Relaxed structures: Ca3Al3Si2NbO14

In Ca3Al3Si2NbO14, one Al atom in 6 was replaced by Ga, Hg or Pb. All runs used one cell of 46 atoms, in which the atoms and the lattice relaxed.

Ca3Al3Si2NbO14 (P321), relaxed in HSE06:
{"group": "P321", "cell": {"a": 8.02, "c": 4.912}, "sites": [["Al", "3f", 0, 0.7436, 0.5], ["Ca", "3e", 0, 0.4228, 0], ["Nb", "1a", 0, 0, 0], ["O", "2d", "1/3", "2/3", 0.7816], ["O", "6g", 0.091, 0.2256, 0.7591], ["O", "6g", 0.1549, 0.6829, 0.3216], ["Si", "2d", "1/3", "2/3", 0.4569]]}

Ca3Al3Si2NbO14 (P321), relaxed in r2SCAN+rVV10:
{"group": "P321", "cell": {"a": 7.976, "c": 4.902}, "sites": [["Al", "3f", 0, 0.7447, 0.5], ["Ca", "3e", 0, 0.4243, 0], ["Nb", "1a", 0, 0, 0], ["O", "2d", "1/3", "2/3", 0.7814], ["O", "6g", 0.0887, 0.2271, 0.7573], ["O", "6g", 0.1548, 0.6843, 0.3184], ["Si", "2d", "1/3", "2/3", 0.4552]]}

Ga substituting for Al in Ca3Al3Si2NbO14 (P321), 1 in 6, relaxed in HSE06:
{"group": "C2", "cell": {"a": 13.921, "b": 8.042, "c": 9.844, "beta": 90.16}, "sites": [["Al", "2a", 0, 0.256, 0], ["Al", "4c", 0.1285, 0.8747, 0.4995], ["Al", "4c", 0.1287, 0.869, 0.9998], ["Ca", "4c", 0.0041, 0.5771, 0.2503], ["Ca", "4c", 0.2092, 0.2161, 0.7496], ["Ca", "4c", 0.2127, 0.2077, 0.2484], ["Ga", "2b", 0, 0.2541, 0.5], ["Nb", "4c", 0, 0.9978, 0.2484], ["O", "4c", 0.0457, 0.8179, 0.8705], ["O", "4c", 0.0458, 0.8201, 0.3704], ["O", "4c", 0.0667, 0.1582, 0.8703], ["O", "4c", 0.0708, 0.1547, 0.3665], ["O", "4c", 0.078, 0.3938, 0.0881], ["O", "4c", 0.0788, 0.4, 0.595], ["O", "4c", 0.1116, 0.0232, 0.6296], ["O", "4c", 0.1123, 0.0189, 0.1282], ["O", "4c", 0.1594, 0.6847, 0.0897], ["O", "4c", 0.1601, 0.6904, 0.5883], ["O", "4c", 0.1646, 0.5006, 0.3606], ["O", "4c", 0.1686, 0.4992, 0.8601], ["O", "4c", 0.2356, 0.9165, 0.9101], ["O", "4c", 0.2358, 0.9223, 0.4106], ["Si", "4c", 0.1668, 0.5035, 0.5225], ["Si", "4c", 0.1676, 0.4986, 0.0221]]}

Ga substituting for Al in Ca3Al3Si2NbO14 (P321), 1 in 6, relaxed in PBEsol:
{"group": "C2", "cell": {"a": 13.839, "b": 7.995, "c": 9.845, "beta": 90.2}, "sites": [["Al", "2a", 0, 0.2529, 0], ["Al", "4c", 0.1269, 0.8762, 0.4991], ["Al", "4c", 0.1271, 0.8711, 0.0004], ["Ca", "4c", 0.0036, 0.576, 0.2497], ["Ca", "4c", 0.21, 0.2167, 0.7497], ["Ca", "4c", 0.2129, 0.2098, 0.2488], ["Ga", "2b", 0, 0.2522, 0.5], ["Nb", "4c", 0.0005, 0.9977, 0.7513], ["O", "4c", 0.0429, 0.8149, 0.8719], ["O", "4c", 0.043, 0.8162, 0.3712], ["O", "4c", 0.0697, 0.1567, 0.8709], ["O", "4c", 0.0736, 0.1508, 0.369], ["O", "4c", 0.0775, 0.3927, 0.0906], ["O", "4c", 0.0782, 0.3984, 0.598], ["O", "4c", 0.1124, 0.0256, 0.1276], ["O", "4c", 0.1129, 0.0273, 0.63], ["O", "4c", 0.159, 0.6867, 0.0926], ["O", "4c", 0.1599, 0.6916, 0.5902], ["O", "4c", 0.1643, 0.4989, 0.3602], ["O", "4c", 0.1682, 0.5002, 0.8597], ["O", "4c", 0.2346, 0.9168, 0.9081], ["O", "4c", 0.235, 0.9214, 0.4079], ["Si", "4c", 0.1667, 0.5029, 0.5232], ["Si", "4c", 0.1675, 0.4991, 0.0228]]}

Ga substituting for Al in Ca3Al3Si2NbO14 (P321), 1 in 6, relaxed in r2SCAN:
{"group": "C2", "cell": {"a": 13.902, "b": 8.028, "c": 9.844, "beta": 90.2}, "sites": [["Al", "2b", 0, 0.2561, 0.5], ["Al", "4c", 0.1284, 0.8744, 0.9994], ["Al", "4c", 0.1288, 0.8694, 0.5], ["Ca", "4c", 0.0032, 0.5764, 0.7501], ["Ca", "4c", 0.2097, 0.2157, 0.2494], ["Ca", "4c", 0.2127, 0.209, 0.7485], ["Ga", "2a", 0, 0.2535, 0], ["Nb", "4c", 0, 0.9979, 0.2516], ["O", "4c", 0.0455, 0.8184, 0.8709], ["O", "4c", 0.0455, 0.8166, 0.3713], ["O", "4c", 0.0677, 0.1586, 0.371], ["O", "4c", 0.0717, 0.1552, 0.867], ["O", "4c", 0.078, 0.3934, 0.5892], ["O", "4c", 0.079, 0.3988, 0.0957], ["O", "4c", 0.1121, 0.0243, 0.1288], ["O", "4c", 0.1129, 0.0205, 0.6278], ["O", "4c", 0.1591, 0.6854, 0.5907], ["O", "4c", 0.1597, 0.6902, 0.0891], ["O", "4c", 0.165, 0.5, 0.8606], ["O", "4c", 0.168, 0.4997, 0.3602], ["O", "4c", 0.2354, 0.9174, 0.4095], ["O", "4c", 0.2354, 0.9222, 0.9096], ["Si", "4c", 0.1669, 0.5029, 0.0229], ["Si", "4c", 0.1674, 0.499, 0.5225]]}

Ga substituting for Al in Ca3Al3Si2NbO14 (P321), 1 in 6, relaxed in r2SCAN+rVV10:
{"group": "C2", "cell": {"a": 13.84, "b": 7.992, "c": 9.826, "beta": 90.2}, "sites": [["Al", "2a", 0, 0.2547, 0], ["Al", "4c", 0.1278, 0.8747, 0.4993], ["Al", "4c", 0.1282, 0.8703, 0.0001], ["Ca", "4c", 0.0025, 0.5754, 0.2498], ["Ca", "4c", 0.2105, 0.2153, 0.7493], ["Ca", "4c", 0.2132, 0.2101, 0.2484], ["Ga", "2b", 0, 0.2523, 0.5], ["Nb", "4c", 0, 0.998, 0.7515], ["O", "4c", 0.0445, 0.817, 0.3712], ["O", "4c", 0.0446, 0.8157, 0.8717], ["O", "4c", 0.0687, 0.158, 0.8711], ["O", "4c", 0.0727, 0.1543, 0.3675], ["O", "4c", 0.0779, 0.3926, 0.09], ["O", "4c", 0.079, 0.3977, 0.5963], ["O", "4c", 0.1123, 0.0259, 0.6285], ["O", "4c", 0.113, 0.0228, 0.1274], ["O", "4c", 0.1586, 0.6861, 0.0915], ["O", "4c", 0.1593, 0.6904, 0.5898], ["O", "4c", 0.1654, 0.4997, 0.3605], ["O", "4c", 0.1677, 0.5002, 0.8601], ["O", "4c", 0.235, 0.9221, 0.4087], ["O", "4c", 0.235, 0.9182, 0.9089], ["Si", "4c", 0.167, 0.5026, 0.5232], ["Si", "4c", 0.1672, 0.4992, 0.0228]]}

Hg substituting for Al in Ca3Al3Si2NbO14 (P321), 1 in 6, spin-polarized, relaxed in HSE06:
{"group": "C2", "cell": {"a": 14.106, "b": 8.101, "c": 9.973, "beta": 90.27}, "sites": [["Al", "2b", 0, 0.2568, 0.5], ["Al", "4c", 0.1312, 0.8551, 0.4945], ["Al", "4c", 0.1313, 0.8796, 0.0008], ["Ca", "4c", 0.0188, 0.5738, 0.7595], ["Ca", "4c", 0.204, 0.2269, 0.2464], ["Ca", "4c", 0.22, 0.1842, 0.7378], ["Hg", "2a", 0, 0.2197, 0], ["Nb", "4c", 0.0031, 0.9943, 0.7393], ["O", "4c", 0.0472, 0.8104, 0.3675], ["O", "4c", 0.0487, 0.8328, 0.872], ["O", "4c", 0.0659, 0.1531, 0.3741], ["O", "4c", 0.0753, 0.1712, 0.8303], ["O", "4c", 0.0787, 0.392, 0.5854], ["O", "4c", 0.0837, 0.4178, 0.1057], ["O", "4c", 0.1054, 0.0313, 0.1246], ["O", "4c", 0.1116, 0.0018, 0.6213], ["O", "4c", 0.1633, 0.6765, 0.5879], ["O", "4c", 0.1645, 0.7038, 0.0926], ["O", "4c", 0.1653, 0.5237, 0.8679], ["O", "4c", 0.1781, 0.4868, 0.366], ["O", "4c", 0.2342, 0.9363, 0.9101], ["O", "4c", 0.2356, 0.9044, 0.4044], ["Si", "4c", 0.1673, 0.5168, 0.0277], ["Si", "4c", 0.1708, 0.4892, 0.5254]]}

Hg substituting for Al in Ca3Al3Si2NbO14 (P321), 1 in 6, spin-polarized, relaxed in PBEsol:
{"group": "C2", "cell": {"a": 14.006, "b": 8.066, "c": 9.975, "beta": 90.35}, "sites": [["Al", "2b", 0, 0.2536, 0.5], ["Al", "4c", 0.1291, 0.8568, 0.4959], ["Al", "4c", 0.1298, 0.8787, 0.0018], ["Ca", "4c", 0.0181, 0.5744, 0.7581], ["Ca", "4c", 0.205, 0.2277, 0.2472], ["Ca", "4c", 0.22, 0.1864, 0.7364], ["Hg", "2a", 0, 0.221, 0], ["Nb", "4c", 0.002, 0.995, 0.7404], ["O", "4c", 0.044, 0.8074, 0.3693], ["O", "4c", 0.0454, 0.8298, 0.8736], ["O", "4c", 0.0692, 0.1519, 0.3747], ["O", "4c", 0.0765, 0.1705, 0.8309], ["O", "4c", 0.0783, 0.3906, 0.5881], ["O", "4c", 0.0837, 0.4159, 0.1104], ["O", "4c", 0.1085, 0.033, 0.1268], ["O", "4c", 0.1118, 0.0081, 0.6214], ["O", "4c", 0.1628, 0.6782, 0.5915], ["O", "4c", 0.1641, 0.522, 0.8682], ["O", "4c", 0.1646, 0.7033, 0.0955], ["O", "4c", 0.1773, 0.4892, 0.3657], ["O", "4c", 0.2329, 0.9337, 0.9077], ["O", "4c", 0.2341, 0.9047, 0.4033], ["Si", "4c", 0.1676, 0.5152, 0.029], ["Si", "4c", 0.1708, 0.49, 0.5263]]}

Hg substituting for Al in Ca3Al3Si2NbO14 (P321), 1 in 6, spin-polarized, relaxed in r2SCAN:
{"group": "C2", "cell": {"a": 14.074, "b": 8.086, "c": 9.981, "beta": 90.43}, "sites": [["Al", "2b", 0, 0.2565, 0.5], ["Al", "4c", 0.1308, 0.856, 0.4954], ["Al", "4c", 0.1311, 0.8788, 0.0011], ["Ca", "4c", 0.0174, 0.5732, 0.7583], ["Ca", "4c", 0.2045, 0.2271, 0.2471], ["Ca", "4c", 0.2198, 0.1875, 0.7375], ["Hg", "2a", 0, 0.2206, 0], ["Nb", "4c", 0.0027, 0.9944, 0.7396], ["O", "4c", 0.0465, 0.8088, 0.3689], ["O", "4c", 0.0478, 0.8308, 0.8729], ["O", "4c", 0.0671, 0.1536, 0.375], ["O", "4c", 0.0757, 0.172, 0.8301], ["O", "4c", 0.0789, 0.3915, 0.5864], ["O", "4c", 0.0845, 0.4163, 0.1083], ["O", "4c", 0.1072, 0.0308, 0.1256], ["O", "4c", 0.1121, 0.004, 0.6214], ["O", "4c", 0.163, 0.6776, 0.5897], ["O", "4c", 0.1645, 0.7028, 0.0929], ["O", "4c", 0.1648, 0.5199, 0.8683], ["O", "4c", 0.1767, 0.4896, 0.366], ["O", "4c", 0.2333, 0.9354, 0.9089], ["O", "4c", 0.2349, 0.906, 0.4049], ["Si", "4c", 0.1677, 0.5152, 0.0283], ["Si", "4c", 0.1706, 0.4905, 0.5258]]}

Hg substituting for Al in Ca3Al3Si2NbO14 (P321), 1 in 6, spin-polarized, relaxed in r2SCAN+rVV10:
{"group": "C2", "cell": {"a": 13.993, "b": 8.048, "c": 9.964, "beta": 90.5}, "sites": [["Al", "2b", 0, 0.2551, 0.5], ["Al", "4c", 0.1301, 0.8575, 0.496], ["Al", "4c", 0.1301, 0.878, 0.0014], ["Ca", "4c", 0.0155, 0.572, 0.7574], ["Ca", "4c", 0.2059, 0.2261, 0.247], ["Ca", "4c", 0.22, 0.1903, 0.7374], ["Hg", "2a", 0, 0.2197, 0], ["Nb", "4c", 0.0024, 0.9948, 0.74], ["O", "4c", 0.0454, 0.808, 0.3697], ["O", "4c", 0.0463, 0.8294, 0.8733], ["O", "4c", 0.0684, 0.1528, 0.3754], ["O", "4c", 0.076, 0.1728, 0.8303], ["O", "4c", 0.0787, 0.3907, 0.5874], ["O", "4c", 0.085, 0.4139, 0.1085], ["O", "4c", 0.108, 0.0313, 0.1259], ["O", "4c", 0.1125, 0.0067, 0.6218], ["O", "4c", 0.1624, 0.6788, 0.5907], ["O", "4c", 0.1639, 0.7018, 0.0935], ["O", "4c", 0.1653, 0.5188, 0.8677], ["O", "4c", 0.175, 0.4913, 0.3656], ["O", "4c", 0.2323, 0.9346, 0.9082], ["O", "4c", 0.2345, 0.9076, 0.4052], ["Si", "4c", 0.1682, 0.5138, 0.0281], ["Si", "4c", 0.17, 0.4915, 0.5257]]}

Pb substituting for Al in Ca3Al3Si2NbO14 (P321), 1 in 6, spin-polarized, relaxed in HSE06:
{"group": "C2", "cell": {"a": 14.088, "b": 8.195, "c": 9.995, "beta": 90.18}, "sites": [["Al", "2a", 0, 0.2536, 0], ["Al", "4c", 0.1304, 0.8494, 0.9931], ["Al", "4c", 0.1317, 0.8855, 0.5005], ["Ca", "4c", 0.0223, 0.5848, 0.2531], ["Ca", "4c", 0.2053, 0.2223, 0.7485], ["Ca", "4c", 0.2203, 0.1747, 0.2325], ["Nb", "4c", 0.0037, 0.9938, 0.2409], ["O", "4c", 0.047, 0.8076, 0.8661], ["O", "4c", 0.0495, 0.8315, 0.3724], ["O", "4c", 0.0648, 0.1524, 0.8722], ["O", "4c", 0.0785, 0.388, 0.0858], ["O", "4c", 0.0796, 0.1552, 0.3324], ["O", "4c", 0.0815, 0.4353, 0.6082], ["O", "4c", 0.1039, 0.0359, 0.6233], ["O", "4c", 0.1111, 0.9953, 0.1178], ["O", "4c", 0.1627, 0.6702, 0.0855], ["O", "4c", 0.1636, 0.5279, 0.3695], ["O", "4c", 0.169, 0.7119, 0.5916], ["O", "4c", 0.1786, 0.4793, 0.8665], ["O", "4c", 0.2357, 0.8992, 0.9041], ["O", "4c", 0.2361, 0.9383, 0.4094], ["Pb", "2b", 0, 0.2489, 0.5], ["Si", "4c", 0.1684, 0.5272, 0.5289], ["Si", "4c", 0.1709, 0.4832, 0.0254]]}

Pb substituting for Al in Ca3Al3Si2NbO14 (P321), 1 in 6, spin-polarized, relaxed in PBEsol:
{"group": "C2", "cell": {"a": 14.012, "b": 8.144, "c": 10.0, "beta": 90.39}, "sites": [["Al", "2b", 0, 0.2497, 0.5], ["Al", "4c", 0.1286, 0.8509, 0.4945], ["Al", "4c", 0.1305, 0.886, 0.9998], ["Ca", "4c", 0.0226, 0.5831, 0.752], ["Ca", "4c", 0.2047, 0.2254, 0.2483], ["Ca", "4c", 0.2199, 0.1776, 0.7316], ["Nb", "4c", 0.003, 0.9933, 0.7416], ["O", "4c", 0.0438, 0.8043, 0.3681], ["O", "4c", 0.0466, 0.8267, 0.8732], ["O", "4c", 0.0675, 0.1527, 0.371], ["O", "4c", 0.0789, 0.386, 0.5879], ["O", "4c", 0.0819, 0.4339, 0.1141], ["O", "4c", 0.0822, 0.1508, 0.8356], ["O", "4c", 0.1047, 0.0396, 0.1229], ["O", "4c", 0.1106, 0.0032, 0.6162], ["O", "4c", 0.1623, 0.5237, 0.8705], ["O", "4c", 0.1627, 0.6723, 0.5898], ["O", "4c", 0.1695, 0.7129, 0.0935], ["O", "4c", 0.1787, 0.4822, 0.3667], ["O", "4c", 0.2337, 0.8999, 0.4024], ["O", "4c", 0.2352, 0.9359, 0.906], ["Pb", "2a", 0, 0.2493, 0], ["Si", "4c", 0.1685, 0.526, 0.0307], ["Si", "4c", 0.1715, 0.4841, 0.5266]]}

Pb substituting for Al in Ca3Al3Si2NbO14 (P321), 1 in 6, spin-polarized, relaxed in r2SCAN:
{"group": "C2", "cell": {"a": 14.061, "b": 8.176, "c": 10.002, "beta": 90.38}, "sites": [["Al", "2a", 0, 0.2534, 0], ["Al", "4c", 0.1303, 0.8499, 0.9939], ["Al", "4c", 0.1315, 0.885, 0.5002], ["Ca", "4c", 0.0212, 0.5831, 0.2522], ["Ca", "4c", 0.2051, 0.2239, 0.7483], ["Ca", "4c", 0.2201, 0.1779, 0.2321], ["Nb", "4c", 0.0034, 0.9933, 0.2409], ["O", "4c", 0.0464, 0.8058, 0.8675], ["O", "4c", 0.0487, 0.8289, 0.3729], ["O", "4c", 0.0658, 0.1534, 0.8725], ["O", "4c", 0.0789, 0.3874, 0.0868], ["O", "4c", 0.0806, 0.1547, 0.3332], ["O", "4c", 0.0825, 0.4338, 0.6112], ["O", "4c", 0.1046, 0.0366, 0.6227], ["O", "4c", 0.1116, 0.9978, 0.1174], ["O", "4c", 0.1627, 0.6714, 0.0877], ["O", "4c", 0.1629, 0.5238, 0.3703], ["O", "4c", 0.1691, 0.7114, 0.5917], ["O", "4c", 0.1774, 0.4822, 0.8668], ["O", "4c", 0.235, 0.9007, 0.9042], ["O", "4c", 0.2354, 0.9374, 0.4079], ["Pb", "2b", 0, 0.2491, 0.5], ["Si", "4c", 0.1687, 0.5257, 0.5297], ["Si", "4c", 0.1709, 0.4845, 0.026]]}

Pb substituting for Al in Ca3Al3Si2NbO14 (P321), 1 in 6, spin-polarized, relaxed in r2SCAN+rVV10:
{"group": "C2", "cell": {"a": 13.982, "b": 8.137, "c": 9.987, "beta": 90.5}, "sites": [["Al", "2b", 0, 0.2515, 0.5], ["Al", "4c", 0.1294, 0.8512, 0.4949], ["Al", "4c", 0.1307, 0.8846, 0.0001], ["Ca", "4c", 0.0199, 0.5814, 0.7512], ["Ca", "4c", 0.2058, 0.2242, 0.2481], ["Ca", "4c", 0.22, 0.1811, 0.732], ["Nb", "4c", 0.0031, 0.9933, 0.7413], ["O", "4c", 0.0452, 0.805, 0.3686], ["O", "4c", 0.0472, 0.8268, 0.8732], ["O", "4c", 0.067, 0.1532, 0.3723], ["O", "4c", 0.0791, 0.3862, 0.5876], ["O", "4c", 0.0812, 0.1536, 0.8346], ["O", "4c", 0.083, 0.432, 0.1124], ["O", "4c", 0.1051, 0.0374, 0.1226], ["O", "4c", 0.1116, 0.0011, 0.6173], ["O", "4c", 0.1621, 0.6726, 0.5893], ["O", "4c", 0.163, 0.5212, 0.8702], ["O", "4c", 0.169, 0.711, 0.092], ["O", "4c", 0.176, 0.4847, 0.3665], ["O", "4c", 0.2342, 0.9023, 0.4045], ["O", "4c", 0.2345, 0.9364, 0.9068], ["Pb", "2a", 0, 0.2491, 0], ["Si", "4c", 0.1691, 0.5245, 0.03], ["Si", "4c", 0.1706, 0.4856, 0.5261]]}
